Relaxed point defects in SbAsPCl13 (Cmc21)

Each is one defect in a periodic cell, named by the atoms that it adds and removes. Nearby atoms may have rearranged, and its site needn't be the most stable one. Unless it was free, the lattice is the bulk crystal's, which may come from another functional.

One Cl vacancy (As4Cl51P4Sb4, charge -1), relaxed in r2SCAN+rVV10:
63
Lattice="-9.9512 0 0 0 0 -11.4194 0 -15.8062 0" pbc="T T T"
Cl -0.01 -14.103 -10.042
Cl -8.13 -11.124 -10
Cl -1.799 -11.113 -10.031
Cl -4.981 -6.451 -10.033
Cl -6.683 -3.556 -10.046
Cl -3.273 -3.561 -10.043
Cl -6.64 -15.071 -9.877
Cl -3.305 -15.081 -9.868
Cl -1.676 -7.262 -9.857
Cl -0.011 -1.953 -9.896
Cl -4.963 -9.897 -9.809
As 0 -8.746 -9.774
Cl -8.297 -7.233 -9.838
As -4.977 -0.675 -9.754
Cl -0.009 -8.92 -7.564
Cl -4.983 -0.941 -7.552
Cl -8.25 -2.444 -7.06
Cl -1.704 -2.445 -7.061
Cl -6.663 -10.41 -7.03
Cl -3.275 -10.383 -7.001
Cl 0.001 -5.371 -7.031
Cl -4.952 -13.329 -6.897
Cl -8.35 -14.63 -6.823
Cl -1.574 -14.638 -6.82
Cl -9.945 -11.901 -6.828
Cl -6.559 -6.769 -6.841
Cl -3.387 -6.757 -6.843
Cl -4.982 -4.022 -6.768
P -9.939 -13.72 -6.169
P -4.976 -5.869 -6.17
Sb -0.001 -3.403 -5.697
Sb -4.975 -11.303 -5.619
Cl -4.997 -9.282 -4.314
Cl -8.246 -4.347 -4.28
Cl -1.708 -4.345 -4.279
Cl -9.95 -1.454 -4.327
Cl -9.939 -13.724 -4.226
Cl -6.677 -12.201 -4.182
Cl -3.293 -12.188 -4.155
Cl -4.975 -5.878 -4.226
Cl -6.631 -0.659 -4.209
Cl -3.32 -0.661 -4.233
Cl -8.308 -8.647 -4.149
Cl -1.674 -8.629 -4.147
As -0.008 -7.224 -3.959
As -4.973 -15.054 -3.916
Cl -4.948 -15.055 -1.713
Cl -0.004 -7.092 -1.749
Cl -8.147 -13.579 -1.491
Cl -1.794 -13.516 -1.508
Cl -6.678 -5.519 -1.372
Cl -3.278 -5.526 -1.369
Cl -4.972 -2.614 -1.407
Cl -3.417 -9.139 -1.065
Cl -8.374 -1.092 -1.081
Cl -1.578 -1.076 -1.09
Cl -6.546 -9.116 -1.038
Cl -0.015 -3.846 -1
Cl -5 -11.885 -0.845
P -0.006 -1.989 -0.422
P -4.981 -10.024 -0.317
Sb -9.936 -12.279 -0.204
Sb -4.978 -4.536 -0.017

One Cl vacancy (As4Cl51P4Sb4, atomic moments summing to 0.8 μB), loosely relaxed in r2SCAN+rVV10:
63
Lattice="-9.9512 0 0 0 0 -11.4194 0 -15.8062 0" pbc="T T T"
Sb -9.942 -12.455 -11.399
Cl -8.175 -11.297 -10.067
Cl -1.757 -11.287 -10.077
Cl -0.012 -14.321 -9.968
Cl -4.982 -6.437 -10.02
Cl -6.684 -3.543 -10.044
Cl -3.278 -3.543 -10.042
Cl -6.639 -15.08 -9.885
Cl -3.314 -15.091 -9.873
Cl -4.961 -9.883 -9.874
Cl -1.67 -7.108 -9.853
Cl -0.012 -2.052 -9.898
As 0 -8.528 -9.787
Cl -8.306 -7.079 -9.842
As -4.982 -0.699 -9.753
Cl -0.004 -8.846 -7.601
Cl -4.99 -0.939 -7.555
Cl -6.672 -10.395 -7.078
Cl -3.271 -10.367 -7.06
Cl -8.252 -2.462 -7.055
Cl -1.703 -2.461 -7.055
Cl -4.953 -13.313 -6.959
Cl -0.003 -5.391 -7.004
Cl -8.348 -14.665 -6.787
Cl -1.574 -14.678 -6.776
Cl -9.947 -11.934 -6.793
Cl -6.561 -6.764 -6.788
Cl -3.389 -6.753 -6.795
Cl -4.984 -4.018 -6.758
P -9.938 -13.76 -6.139
P -4.977 -5.853 -6.134
Sb -4.971 -11.298 -5.68
Sb -0.002 -3.412 -5.683
Cl -4.993 -9.299 -4.367
Cl -8.247 -4.345 -4.264
Cl -1.707 -4.341 -4.26
Cl -9.947 -1.449 -4.324
Cl -9.934 -13.744 -4.198
Cl -6.672 -12.208 -4.243
Cl -3.276 -12.191 -4.226
Cl -8.315 -8.65 -4.168
Cl -1.674 -8.624 -4.162
Cl -4.973 -5.849 -4.192
Cl -3.314 -0.657 -4.177
Cl -6.637 -0.639 -4.158
As -0.008 -7.22 -3.958
As -4.967 -15.044 -3.939
Cl -4.953 -14.945 -1.728
Cl -0.002 -7.121 -1.738
Cl -8.2 -13.417 -1.424
Cl -1.737 -13.377 -1.445
Cl -6.68 -5.51 -1.364
Cl -3.28 -5.514 -1.36
Cl -4.977 -2.598 -1.414
Cl -6.551 -9.067 -1.089
Cl -3.403 -9.088 -1.115
Cl -8.368 -1.176 -1.083
Cl -1.585 -1.16 -1.09
Cl -0.014 -3.915 -1.021
Cl -4.993 -11.831 -0.933
P -4.977 -9.973 -0.392
P -0.007 -2.072 -0.422
Sb -4.98 -4.519 -0.017

One Cl vacancy (As4Cl51P4Sb4, charge +1), loosely relaxed in r2SCAN+rVV10:
63
Lattice="-9.9512 0 0 0 0 -11.4194 0 -15.8062 0" pbc="T T T"
Sb -4.981 -4.545 -11.392
Sb -0.006 -12.45 -11.068
Cl -0.008 -14.622 -10.244
Cl -4.984 -9.973 -10.037
Cl -8.31 -7.57 -9.995
Cl -1.652 -7.569 -9.996
Cl -4.983 -6.535 -10.046
Cl -6.686 -3.627 -9.972
Cl -3.286 -3.624 -9.963
Cl -0.008 -2.154 -9.971
Cl -6.636 -15.12 -9.946
Cl -3.316 -15.137 -9.937
As -0.005 -8.902 -9.664
As -4.984 -0.739 -9.716
Cl -8.274 -11.713 -9.554
Cl -1.695 -11.712 -9.561
Cl -4.991 -0.817 -7.506
Cl -4.955 -13.112 -7.225
Cl -6.667 -10.212 -7.157
Cl -3.276 -10.188 -7.151
Cl 0.001 -5.417 -7.155
Cl -8.266 -2.46 -7.119
Cl -1.696 -2.471 -7.115
Cl -8.365 -14.504 -6.802
Cl -1.568 -14.525 -6.788
Cl -6.554 -6.617 -6.781
Cl -3.392 -6.587 -6.798
Cl -4.995 -3.861 -6.632
Cl -0.006 -11.796 -6.314
P -4.977 -5.717 -6.092
P -9.944 -13.714 -6.002
Sb -4.966 -11.218 -5.801
Sb -0.001 -3.448 -5.765
Cl -6.67 -12.209 -4.418
Cl -3.261 -12.195 -4.413
Cl -4.981 -9.3 -4.4
Cl -8.249 -4.408 -4.363
Cl -1.696 -4.411 -4.356
Cl -9.95 -1.521 -4.365
Cl -8.32 -8.649 -4.268
Cl -1.67 -8.606 -4.252
Cl -4.968 -5.811 -4.154
Cl -3.313 -0.752 -4.213
Cl -6.642 -0.731 -4.217
As -4.969 -15.137 -4.098
Cl -9.936 -13.973 -4.077
As -0.001 -7.188 -4.115
Cl -4.968 -14.874 -1.896
Cl -9.942 -6.975 -1.912
Cl -8.298 -12.763 -1.297
Cl -1.655 -12.764 -1.306
Cl -6.682 -5.514 -1.338
Cl -3.271 -5.511 -1.33
Cl -4.979 -2.582 -1.319
Cl -4.977 -11.822 -1.165
Cl -6.567 -9.084 -1.23
Cl -3.402 -9.075 -1.226
Cl -1.595 -1.244 -1.154
Cl 0.001 -3.976 -1.12
Cl -8.362 -1.24 -1.147
P -4.983 -9.983 -0.56
P -0.003 -2.146 -0.495
Cl -0.006 -9.877 -0.356

One interstitial H atom (As4Cl52HP4Sb4, charge +1), loosely relaxed in r2SCAN+rVV10:
65
Lattice="-9.9511 0 0 0 0 -11.4184 0 -15.8074 0" pbc="T T T"
Sb -4.945 -4.517 -11.298
Cl -1.782 -11.322 -10.527
Cl -8.395 -11.133 -10.543
Cl -5.085 -9.987 -10.013
Cl -4.93 -6.524 -10.021
Cl -6.61 -15.173 -9.941
Cl -3.269 -15.217 -9.936
Cl -9.913 -14.114 -9.923
Cl -6.66 -3.638 -9.867
Cl -3.26 -3.603 -9.846
Cl -9.904 -1.83 -9.815
As -0.09 -8.344 -9.653
Cl -8.146 -7.253 -9.675
Cl -1.422 -6.6 -9.559
As -4.957 -0.769 -9.643
Cl -0.109 -8.872 -7.521
Cl -4.957 -0.768 -7.418
Cl -5.009 -13.115 -7.213
Cl -6.673 -10.16 -7.138
Cl -3.268 -10.211 -7.133
Cl -1.641 -2.955 -6.98
Cl -8.264 -2.937 -6.99
Cl -8.35 -14.719 -6.854
Cl -1.585 -14.656 -6.865
Cl -9.893 -11.942 -6.879
Cl -6.515 -6.498 -6.751
Cl -3.364 -6.438 -6.834
Cl -4.977 -3.745 -6.449
P -9.928 -13.769 -6.229
Cl -9.908 -5.844 -6.237
P -4.935 -5.635 -6.032
Sb -4.982 -11.206 -5.809
Sb -9.92 -3.444 -5.386
Cl -9.928 -1.293 -4.453
Cl -6.697 -12.163 -4.415
Cl -3.292 -12.215 -4.418
Cl -4.955 -9.28 -4.376
Cl -8.342 -8.338 -4.419
Cl -1.669 -8.242 -4.414
Cl -9.932 -13.745 -4.289
Cl -6.575 -0.795 -4.157
Cl -4.881 -5.831 -4.1
Cl -3.247 -0.625 -4.096
As -4.984 -15.091 -4.045
As -9.943 -6.968 -3.971
Cl -8.22 -4.181 -3.873
Cl -1.655 -4.19 -3.864
Cl -0.144 -10.893 -2.133
Cl -5.044 -14.806 -1.864
H -0.071 -9.218 -1.623
Cl -1.668 -13.769 -1.417
Cl -8.246 -13.596 -1.394
Cl -0.037 -7.813 -1.376
Cl -4.912 -11.674 -1.256
Cl -6.633 -5.442 -1.297
Cl -3.219 -5.413 -1.276
Cl -6.562 -8.956 -1.211
Cl -4.945 -2.527 -1.196
Cl -8.335 -1.622 -1.151
Cl -3.423 -8.863 -1.063
Cl -1.553 -1.668 -1.135
P -4.994 -9.882 -0.532
Cl -9.883 -4.278 -0.357
P -9.906 -2.338 -0.27
Sb -0.05 -12.512 -0.234

One interstitial H atom (As4Cl52HP4Sb4, charge -1), relaxed in r2SCAN+rVV10:
65
Lattice="-9.9511 0 0 0 0 -11.4184 0 -15.8074 0" pbc="T T T"
Sb -0.009 -12.092 -11.344
Cl -9.569 -14.499 -10.115
Cl -5.187 -6.564 -10.065
Cl -3.219 -3.813 -10.138
Cl -6.582 -3.522 -10.052
Cl -0.058 -2.173 -10.087
Cl -1.882 -7.362 -9.997
Cl -8.527 -7.31 -9.993
Cl -3.029 -15.162 -9.76
Cl -6.365 -15.081 -9.756
Cl -1.767 -11.611 -9.754
Cl -4.932 -9.99 -9.747
As -4.739 -0.728 -9.721
Cl -8.239 -11.054 -9.649
As -0.194 -8.745 -9.615
Cl -9.813 -5.054 -7.466
Cl -4.786 -1.067 -7.544
Cl -0.217 -8.531 -7.336
Cl -1.577 -2.153 -7.205
Cl -8.13 -2.142 -7.14
Cl -1.421 -14.334 -7.001
Cl -6.674 -10.625 -6.997
Cl -3.308 -10.505 -6.898
Cl -3.441 -6.936 -6.931
Cl -4.966 -4.159 -6.946
Cl -6.611 -6.874 -6.79
Cl -8.234 -14.24 -6.617
Cl -4.913 -13.476 -6.577
Cl -9.936 -11.564 -6.482
P -4.978 -5.968 -6.247
P -9.92 -13.454 -6.06
Sb -9.849 -3.256 -5.924
Sb -5.028 -11.332 -5.455
Cl -1.657 -4.34 -4.67
Cl -8.205 -4.339 -4.545
Cl -9.875 -1.441 -4.367
Cl -5.122 -9.224 -4.313
As -0.062 -7.278 -4.266
Cl -4.879 -5.868 -4.308
Cl -3.136 -0.376 -4.312
Cl -8.5 -8.859 -4.163
Cl -0.228 -13.655 -4.142
Cl -1.864 -8.511 -4.109
Cl -6.417 -0.699 -4.116
Cl -6.773 -12.159 -3.99
Cl -3.387 -12.068 -3.89
As -4.873 -14.993 -3.714
Cl -9.913 -6.681 -2.16
Cl -4.635 -15.259 -1.525
Cl -8.01 -14.202 -1.503
Cl -4.832 -2.769 -1.497
Cl -1.79 -13.142 -1.449
Cl -3.458 -5.855 -1.434
Cl -6.836 -5.478 -1.378
Cl -0.589 -3.74 -1.364
Cl -8.138 -1.723 -1.191
Cl -1.178 -0.621 -1.191
Cl -3.457 -9.654 -1.096
Cl -0.254 -9.761 -0.967
Cl -6.614 -9.338 -0.962
Cl -5.275 -12.186 -0.553
P -0.006 -2.053 -0.605
H -8.571 -14.49 -0.279
P -5.076 -10.281 -0.24
Sb -5.021 -4.661 -0.072

One interstitial H atom (As4Cl52HP4Sb4, atomic moments summing to 0.8 μB), loosely relaxed in r2SCAN+rVV10:
65
Lattice="-9.9511 0 0 0 0 -11.4184 0 -15.8074 0" pbc="T T T"
Sb -4.957 -4.528 -11.309
Cl -1.792 -11.472 -10.184
Cl -3.304 -15.306 -10.147
Cl -0.03 -14.345 -10.075
Cl -8.341 -11.42 -10.148
Cl -5.056 -6.55 -10.056
Cl -5.064 -9.991 -9.966
Cl -6.887 -3.704 -9.982
Cl -8.318 -7.208 -9.87
Cl -1.695 -7.091 -9.895
Cl -0.169 -2 -9.931
Cl -6.594 -15.113 -9.785
As -0.081 -8.572 -9.837
Cl -3.427 -3.659 -9.688
As -4.975 -0.77 -9.569
H -7.396 -2.915 -8.228
Cl -0.111 -8.908 -7.663
Cl -4.643 -0.652 -7.375
Cl -5.013 -13.063 -7.272
Cl -1.639 -2.552 -7.189
Cl -7.833 -2.155 -7.209
Cl -6.777 -10.192 -7.072
Cl -3.381 -10.105 -7.131
Cl -9.826 -5.56 -6.951
Cl -8.379 -14.493 -6.886
Cl -0.249 -11.918 -6.903
Cl -1.594 -14.793 -6.848
Cl -3.289 -6.463 -6.818
Cl -6.462 -6.448 -6.754
Cl -4.846 -3.75 -6.33
P -0.091 -13.728 -6.23
P -4.855 -5.665 -5.999
Sb -5.03 -11.201 -5.802
Sb -0.04 -3.508 -5.564
Cl -3.284 -12.197 -4.474
Cl -6.682 -12.258 -4.404
Cl -9.85 -1.313 -4.443
Cl -0.067 -13.684 -4.29
Cl -5.019 -9.335 -4.315
Cl -8.298 -8.498 -4.285
Cl -1.671 -8.488 -4.174
Cl -6.624 -0.686 -4.21
As -4.944 -15.099 -4.103
Cl -4.835 -5.941 -4.081
Cl -8.142 -4.362 -4.109
Cl -1.766 -4.297 -4.118
Cl -3.295 -0.748 -4.134
As -9.937 -7.099 -3.942
Cl -5.009 -14.815 -1.918
Cl -9.854 -7.101 -1.711
Cl -0.085 -10.58 -1.571
Cl -8.281 -13.462 -1.417
Cl -1.736 -13.527 -1.437
Cl -6.584 -5.374 -1.391
Cl -1.551 -1.409 -1.295
Cl -5.021 -11.744 -1.17
Cl -3.178 -5.348 -1.216
Cl -6.64 -9.018 -1.129
Cl -3.467 -8.983 -1.1
Cl -4.943 -2.441 -1.059
Cl -8.343 -1.247 -1.065
Cl -9.815 -4.052 -0.878
P -5.05 -9.931 -0.489
P -9.934 -2.167 -0.443
Sb -0.061 -12.457 -0.121

S in place of one P atom (As4Cl52P3SSb4, charge +1), loosely relaxed in r2SCAN+rVV10:
64
Lattice="-9.9511 0 0 0 0 -11.4184 0 -15.8074 0" pbc="T T T"
Sb -9.949 -12.397 -11.381
Cl -0.146 -14.378 -10.063
Cl -1.759 -11.456 -10.05
Cl -3.245 -15.532 -10.032
Cl -6.87 -3.636 -10.011
Cl -3.55 -3.101 -9.953
Cl -0.147 -2.01 -10.008
Cl -8.316 -11.479 -9.879
Cl -4.917 -9.91 -9.896
Cl -4.857 -6.255 -9.9
Cl -8.207 -7.316 -9.775
Cl -1.601 -7.222 -9.822
As -4.871 -1.11 -9.765
As -9.921 -8.683 -9.664
Cl -6.751 -14.641 -9.633
Cl -7.584 -14.902 -7.872
Cl -4.901 -1.082 -7.613
Cl -0.008 -8.907 -7.457
Cl -6.617 -10.433 -7.16
Cl -8.22 -2.497 -7.105
Cl -1.654 -2.356 -7.125
Cl -4.722 -13.304 -6.988
Cl -3.222 -10.315 -7.009
Cl -0.076 -5.351 -7.046
Cl -1.37 -14.591 -6.696
Cl -3.384 -6.848 -6.719
Cl -6.558 -6.723 -6.737
Cl -9.835 -11.862 -6.552
Cl -4.873 -4.054 -6.608
P -4.94 -5.91 -6.045
S -9.74 -13.721 -5.884
Sb -4.948 -11.297 -5.702
Sb 0.001 -3.374 -5.727
Cl -6.716 -12.313 -4.389
Cl -5.104 -9.327 -4.37
Cl -9.909 -1.383 -4.4
Cl -6.755 -0.364 -4.441
Cl -8.284 -4.356 -4.296
Cl -1.749 -4.216 -4.305
Cl -3.466 -0.758 -4.264
Cl -3.32 -12.115 -4.147
Cl -1.65 -8.704 -4.138
Cl -8.29 -8.452 -4.087
Cl -4.943 -5.949 -4.103
As -4.969 -14.977 -4.029
Cl -0.299 -13.565 -3.969
As -0.103 -7.165 -3.967
Cl -5.083 -15.011 -1.793
Cl -0.162 -6.95 -1.759
Cl -1.655 -13.391 -1.405
Cl -5.283 -2.572 -1.383
Cl -9.899 -10.463 -1.337
Cl -6.714 -5.715 -1.342
Cl -1.684 -1.307 -1.294
Cl -8.174 -13.351 -1.237
Cl -3.395 -9.099 -1.15
Cl -3.243 -5.206 -1.178
Cl -6.571 -9.238 -1.097
Cl -9.778 -3.855 -1.122
Cl -8.492 -0.944 -1.117
Cl -4.878 -11.894 -0.936
P -0.045 -2.023 -0.533
P -4.935 -10.027 -0.415
Sb -5.193 -4.518 -0.042

S in place of one P atom (As4Cl52P3SSb4, charge -1), relaxed in r2SCAN+rVV10:
64
Lattice="-9.9511 0 0 0 0 -11.4184 0 -15.8074 0" pbc="T T T"
Sb -0.024 -12.2 -11.379
Cl -9.854 -14.366 -10.433
Cl -6.343 -14.89 -10.285
Cl -3.243 -3.575 -10.088
Cl -6.649 -3.46 -10.115
Cl -8.14 -11.511 -9.972
Cl -9.917 -1.795 -10.049
Cl -3.069 -15.179 -9.87
Cl -5.039 -6.421 -9.948
As -4.854 -0.639 -9.915
Cl -4.913 -10.086 -9.821
Cl -1.545 -11.521 -9.623
Cl -1.762 -7.534 -9.601
Cl -8.384 -7.262 -9.635
As -9.932 -8.816 -9.36
Cl -5.102 -0.842 -7.734
Cl -8.21 -14.815 -7.528
Cl -4.833 -12.999 -7.273
Cl -9.906 -8.943 -7.158
Cl -8.299 -2.692 -7.238
Cl -1.737 -2.719 -7.213
Cl -3.394 -9.943 -7.061
Cl -1.343 -14.913 -7
Cl -6.774 -10.261 -6.932
Cl -0.026 -5.605 -6.869
Cl -6.539 -6.703 -6.721
Cl -3.37 -6.526 -6.737
Cl -5.086 -3.882 -6.683
Cl -9.615 -12.432 -6.135
P -4.999 -5.719 -6.068
S -9.673 -14.421 -5.908
Sb -0.019 -3.499 -5.757
Sb -4.94 -11.192 -5.731
Cl -0.028 -1.448 -4.564
Cl -3.146 -12.064 -4.471
Cl -3.608 -1.232 -4.445
As -4.788 -15.198 -4.287
Cl -6.488 -12.406 -4.347
Cl -8.243 -4.301 -4.262
Cl -6.773 -0.328 -4.324
Cl -5.068 -9.321 -4.213
Cl -1.717 -4.305 -4.227
Cl -4.993 -5.747 -4.127
Cl -0.935 -14.289 -3.928
Cl -8.34 -8.519 -3.936
Cl -1.74 -8.44 -3.942
As -0.03 -7.077 -3.814
Cl -4.64 -14.97 -2.084
Cl -8.451 -12.875 -1.651
Cl -0.011 -6.804 -1.614
Cl -4.892 -2.697 -1.505
Cl -3.3 -5.675 -1.298
Cl -6.708 -5.538 -1.321
Cl -8.334 -1.024 -1.293
Cl -1.547 -0.944 -1.281
Cl -1.914 -12.827 -1.235
Cl -3.418 -9.296 -1.058
Cl -0.036 -3.72 -1.102
Cl -5.201 -11.905 -0.985
Cl -0.094 -9.999 -0.926
Cl -6.581 -9.057 -0.906
P -9.937 -1.852 -0.574
P -5.037 -10.089 -0.339
Sb -4.969 -4.556 -0.021

S in place of one P atom (As4Cl52P3SSb4, atomic moments summing to 0.8 μB), loosely relaxed in r2SCAN+rVV10:
64
Lattice="-9.9511 0 0 0 0 -11.4184 0 -15.8074 0" pbc="T T T"
Sb -9.849 -12.343 -11.407
Cl -9.944 -14.471 -10.375
Cl -6.678 -3.475 -10.058
Cl -3.273 -3.548 -10.05
Cl -6.626 -15.158 -10.044
Cl -3.308 -15.028 -9.952
Cl -1.708 -11.645 -9.98
Cl -5.024 -6.413 -9.968
Cl -0.01 -1.916 -10.007
Cl -4.901 -9.993 -9.877
Cl -8.23 -11.582 -9.827
As -4.913 -0.712 -9.841
Cl -8.334 -7.446 -9.672
Cl -1.729 -7.459 -9.619
As -0.044 -8.857 -9.417
Cl -4.952 -0.91 -7.646
Cl -8.278 -14.675 -7.421
Cl -4.878 -13.139 -7.219
Cl 0.001 -8.979 -7.206
Cl -8.268 -2.56 -7.193
Cl -1.709 -2.567 -7.179
Cl -6.709 -10.291 -7.07
Cl -3.306 -10.159 -7.066
Cl -1.455 -14.698 -6.893
Cl -0.014 -5.481 -6.876
Cl -6.555 -6.754 -6.708
Cl -3.385 -6.631 -6.726
Cl -5.066 -3.957 -6.69
Cl -9.767 -12.111 -6.427
P -5 -5.79 -6.063
S -9.733 -14.056 -6.041
Sb -4.971 -11.26 -5.759
Sb -0.002 -3.384 -5.73
Cl 0 -1.297 -4.559
Cl -6.638 -12.356 -4.406
Cl -3.245 -12.161 -4.383
Cl -5.058 -9.355 -4.305
Cl -3.488 -0.984 -4.345
Cl -6.751 -0.412 -4.275
As -4.873 -15.101 -4.169
Cl -8.243 -4.188 -4.237
Cl -1.712 -4.18 -4.226
Cl -4.99 -5.795 -4.122
Cl -8.333 -8.457 -4.019
Cl -1.719 -8.426 -4.04
Cl -0.503 -13.898 -3.799
As -0.037 -7.036 -3.805
Cl -4.78 -14.9 -1.956
Cl -0.046 -6.957 -1.591
Cl -1.674 -13.137 -1.502
Cl -4.973 -2.63 -1.456
Cl -8.14 -13.108 -1.421
Cl -3.296 -5.559 -1.31
Cl -6.715 -5.532 -1.305
Cl -8.392 -1.161 -1.264
Cl -1.612 -1.126 -1.234
Cl -9.903 -10.243 -1.103
Cl -3.384 -9.061 -1.079
Cl -4.909 -11.831 -1.029
Cl -6.556 -9.124 -1.016
Cl -0.051 -3.878 -1.025
P -0.027 -2.005 -0.531
P -4.939 -9.997 -0.398
Sb -4.995 -4.516 -0.005

S in place of one P atom (As4Cl52P3SSb4, charge +1), loosely relaxed in HSE06:
64
Lattice="-9.9511 0 0 0 0 -11.4184 0 -15.8074 0" pbc="T T T"
Sb -0.012 -12.395 -11.385
Cl -0.132 -14.35 -10.063
Cl -1.758 -11.473 -10.059
Cl -3.243 -15.535 -10.044
Cl -6.869 -3.64 -10.044
Cl -0.142 -2.012 -10.02
Cl -8.339 -11.479 -9.906
Cl -4.927 -9.892 -9.904
Cl -4.857 -6.223 -9.902
Cl -3.563 -3.085 -9.947
Cl -8.232 -7.317 -9.785
Cl -1.586 -7.204 -9.812
As -4.849 -1.129 -9.774
As -9.934 -8.678 -9.667
Cl -6.71 -14.599 -9.614
Cl -7.557 -14.901 -7.883
Cl -4.888 -1.1 -7.621
Cl 0 -8.902 -7.481
Cl -6.595 -10.459 -7.156
Cl -8.235 -2.501 -7.093
Cl -1.638 -2.376 -7.112
Cl -4.704 -13.282 -6.968
Cl -3.239 -10.313 -7.007
Cl -0.067 -5.338 -7.025
Cl -1.365 -14.575 -6.69
Cl -3.393 -6.846 -6.705
Cl -6.551 -6.74 -6.723
Cl -4.889 -4.069 -6.593
Cl -9.853 -11.886 -6.539
P -4.946 -5.916 -6.037
S -9.754 -13.72 -5.889
Sb -4.94 -11.297 -5.703
Sb -9.948 -3.373 -5.725
Cl -6.681 -12.3 -4.394
Cl -5.11 -9.341 -4.384
Cl -9.897 -1.394 -4.415
Cl -6.749 -0.352 -4.406
Cl -8.299 -4.343 -4.301
Cl -1.729 -4.206 -4.312
Cl -3.319 -12.088 -4.16
Cl -3.486 -0.765 -4.239
Cl -1.636 -8.707 -4.134
Cl -8.31 -8.466 -4.08
Cl -4.952 -5.96 -4.103
As -4.964 -14.98 -4.019
Cl -0.285 -13.572 -4.001
As -0.104 -7.173 -3.97
Cl -5.065 -15.003 -1.806
Cl -0.172 -6.959 -1.781
Cl -1.637 -13.382 -1.403
Cl -5.309 -2.6 -1.375
Cl -9.928 -10.466 -1.313
Cl -6.708 -5.741 -1.339
Cl -1.654 -1.312 -1.304
Cl -8.212 -13.33 -1.25
Cl -3.415 -9.097 -1.15
Cl -3.275 -5.187 -1.167
Cl -6.574 -9.252 -1.099
Cl -9.763 -3.853 -1.114
Cl -8.483 -0.954 -1.111
Cl -4.873 -11.887 -0.915
P -0.032 -2.027 -0.534
P -4.943 -10.026 -0.412
Sb -5.219 -4.532 -0.055

S in place of one P atom (As4Cl52P3SSb4, charge -1), loosely relaxed in HSE06:
64
Lattice="-9.9511 0 0 0 0 -11.4184 0 -15.8074 0" pbc="T T T"
Sb -0.022 -12.207 -11.381
Cl -9.876 -14.356 -10.448
Cl -6.331 -14.876 -10.285
Cl -3.259 -3.578 -10.103
Cl -6.634 -3.479 -10.11
Cl -9.928 -1.8 -10.056
Cl -8.147 -11.545 -9.994
Cl -3.091 -15.174 -9.867
Cl -5.028 -6.406 -9.948
As -4.861 -0.628 -9.928
Cl -4.925 -10.092 -9.834
Cl -1.512 -11.538 -9.626
Cl -1.736 -7.557 -9.612
Cl -8.393 -7.282 -9.615
As -9.925 -8.834 -9.36
Cl -5.121 -0.838 -7.767
Cl -8.246 -14.723 -7.507
Cl -4.804 -12.981 -7.251
Cl -9.923 -8.949 -7.171
Cl -8.31 -2.68 -7.221
Cl -1.711 -2.729 -7.199
Cl -1.29 -14.9 -6.972
Cl -3.408 -9.945 -7.05
Cl -6.752 -10.275 -6.947
Cl -0.006 -5.583 -6.885
Cl -6.527 -6.707 -6.71
Cl -3.376 -6.524 -6.734
Cl -5.095 -3.894 -6.672
Cl -9.626 -12.432 -6.073
P -4.997 -5.722 -6.064
S -9.663 -14.398 -5.884
Sb -0.007 -3.508 -5.763
Sb -4.94 -11.183 -5.731
Cl -0.017 -1.489 -4.559
Cl -3.163 -12.026 -4.463
Cl -6.479 -12.392 -4.37
Cl -3.635 -1.23 -4.441
As -4.773 -15.187 -4.294
Cl -8.254 -4.315 -4.287
Cl -1.685 -4.323 -4.254
Cl -6.752 -0.294 -4.326
Cl -5.094 -9.332 -4.226
Cl -4.984 -5.746 -4.133
Cl -0.956 -14.273 -3.977
Cl -8.362 -8.544 -3.923
Cl -1.723 -8.452 -3.932
As -0.027 -7.091 -3.818
Cl -4.622 -14.95 -2.112
Cl -8.48 -12.873 -1.651
Cl -0.015 -6.811 -1.638
Cl -4.918 -2.722 -1.495
Cl -3.322 -5.666 -1.289
Cl -6.694 -5.547 -1.3
Cl -8.346 -1.019 -1.275
Cl -1.544 -0.95 -1.274
Cl -1.901 -12.795 -1.232
Cl -3.43 -9.307 -1.059
Cl -0.03 -3.712 -1.099
Cl -5.217 -11.9 -0.979
Cl -0.078 -10.026 -0.907
Cl -6.573 -9.061 -0.913
P -9.941 -1.854 -0.571
P -5.042 -10.09 -0.342
Sb -4.974 -4.559 -0.013

S in place of one P atom (As4Cl52P3SSb4, atomic moments summing to 0.8 μB), relaxed in HSE06:
64
Lattice="-9.9511 0 0 0 0 -11.4184 0 -15.8074 0" pbc="T T T"
Sb -9.859 -12.344 -11.391
Sb -5.005 -4.593 -11.409
Cl -9.898 -14.445 -10.329
Cl -6.502 -15.001 -10.085
Cl -5.003 -6.502 -10.006
Cl -6.694 -3.616 -10.047
Cl -3.323 -3.621 -10.031
Cl -0.005 -2.032 -10.003
Cl -3.217 -15.198 -9.872
Cl -8.165 -11.591 -9.925
Cl -1.601 -11.619 -9.879
Cl -4.922 -10.061 -9.875
Cl -8.306 -7.313 -9.768
Cl -1.645 -7.332 -9.766
As -4.951 -0.707 -9.803
As -9.942 -8.725 -9.523
Cl -5.089 -0.848 -7.623
Cl -8.149 -14.252 -7.264
Cl -9.934 -8.836 -7.331
Cl -4.781 -13.042 -7.205
Cl -1.714 -2.474 -7.182
Cl -8.302 -2.396 -7.185
Cl -3.283 -10.066 -7.052
Cl -6.655 -10.262 -7.034
Cl -9.927 -5.341 -7.035
Cl -1.22 -14.609 -6.885
Cl -3.394 -6.573 -6.761
Cl -6.548 -6.667 -6.735
Cl -5.046 -3.893 -6.687
Cl -9.839 -11.981 -6.087
P -4.991 -5.724 -6.086
S -9.583 -13.919 -5.969
Sb -0.009 -3.34 -5.792
Sb -4.902 -11.186 -5.743
Cl -0.035 -1.342 -4.513
Cl -6.532 -12.316 -4.406
Cl -3.188 -12.079 -4.396
Cl -5.03 -9.318 -4.285
Cl -8.264 -4.188 -4.346
Cl -1.677 -4.24 -4.338
Cl -3.712 -1.226 -4.333
Cl -6.826 -0.242 -4.299
As -4.831 -15.176 -4.169
Cl -4.975 -5.75 -4.154
Cl -8.332 -8.571 -4.109
Cl -1.678 -8.499 -4.122
As -0.001 -7.129 -3.941
Cl -1.132 -14.553 -3.346
Cl -4.775 -14.97 -1.982
Cl -0.007 -6.989 -1.751
Cl -8.312 -13.148 -1.535
Cl -1.765 -13.049 -1.376
Cl -5.006 -2.693 -1.391
Cl -6.684 -5.588 -1.329
Cl -3.315 -5.59 -1.313
Cl -1.654 -1.311 -1.187
Cl -8.446 -1.213 -1.243
Cl -9.924 -10.267 -1.089
Cl -3.38 -9.177 -1.06
Cl -5.025 -11.87 -1.023
Cl -6.536 -9.108 -1.003
Cl -9.947 -3.981 -1.03
P -0.04 -2.123 -0.515
P -4.967 -10.048 -0.387
